Trigonal NiMoF6 from first principles

The starting structure is a guess, made by putting other elements into another crystal's structure, and relaxing or resizing it with learned potentials.

How was it computed?
Structure relaxed by HSE06 in our DFT code. Also run on that structure: G0W0@r2SCAN (VASP).

Computing times, on virtual CPUs of a shared AMD EPYC server
Method | k-points | One run
HSE06 (our DFT code) | 6×6×6 | 57 s on 4 CPUs
HSE06 (VASP) | 3×3×3 | not given
r2SCAN (our DFT code) | 6×6×6 | 45 s on 1 CPU
M06-SX (VASP) | 3×3×3 | not given
G0W0@r2SCAN (VASP) | 4×4×4 | not given
evGW@r2SCAN (VASP) | 2×2×2 | not given
evGW+BSE (VASP) | 7×7×7 | not given
One run is the wall time to compute the 8-atom cell from scratch, at fixed geometry with those k-points, plus any analysis of its bands, orbitals and charges, which differs between methods. Semilocal runs correct the energies, forces and stresses of HSE06 (VASP) for a coarse k-mesh, and a single run's time leaves them out. The time of a method with +BSE in its name includes its semilocal bands and screening, but not the run whose gap it borrows.

The G0W0@r2SCAN gap is rough, as its basis and k-mesh aren't fully converged. Bulk NiMoF6 was computed with one antiparallel order, which can lower its symmetry. At its relaxed geometry under PBEsol, the parallel order ends about 190 meV per magnetic atom higher, and no other order was tried.

Where are the atoms?
The crystal is trigonal (R-3). Its primitive cell in extended XYZ format, in Å:
8
Lattice="-4.6351 2.6042 1.5035 -4.6351 0 -3.007 -4.6351 -2.6042 1.5035" pbc="T T T"
F -5.791 -1.547 0.248
F -8.114 1.547 -0.248
F -5.791 0.559 -1.464
F -8.114 -0.559 1.464
F -5.791 0.989 1.216
F -8.114 -0.989 -1.216
Ni 0 0 0
Mo -6.953 0 0

What does the calculation predict?
Property | Method and value
Band gap (eV) | HSE06 gives 2.31, G0W0@r2SCAN gives 2.70
Formation energy (eV/atom) | HSE06 gives −2.571
Volume per atom (Å³) | HSE06 gives 13.61

In HSE06 the gap is nearly direct. evGW@r2SCAN tends to overestimate gaps. The self-consistent evGW@r2SCAN in the program VASP gives a band gap of 4.41 eV. Local-orbital LDA+U in the program SIESTA disagrees on the band gap, giving 0.00 eV. PBEsol+SOC in the program VASP disagrees on the band gap, giving 0.02 eV. PBEsol+U in the program Quantum ESPRESSO has no result, as it failed a test of convergence. TASK in the program GPAW has no result, as it didn't converge within the allowed steps. Excitons were added by the Bethe-Salpeter equation (evGW+BSE, in VASP), on r2SCAN bands moved rigidly to the gap of evGW@r2SCAN. In tests, such excitons' binding energies lay 10 to 90% above those of published calculations. The ions are held still. In a polar crystal their screening weakens the real binding, at times severalfold if it is well under 1 eV. In a magnet the binding energy is rough, and excitons that flip a spin are left out. Too narrow a borrowed gap puts the excitons too low by as much, and an index too high. In evGW+BSE, the lowest direct exciton's binding energy is 3.25 eV and the lowest bright exciton's energy is 3.91 eV. The binding energy counts from the smallest direct gap, and that exciton is dark or weak.

What is known of its stability?
At 0 K, PBEsol in our DFT code finds no imaginary vibration at the zone centre.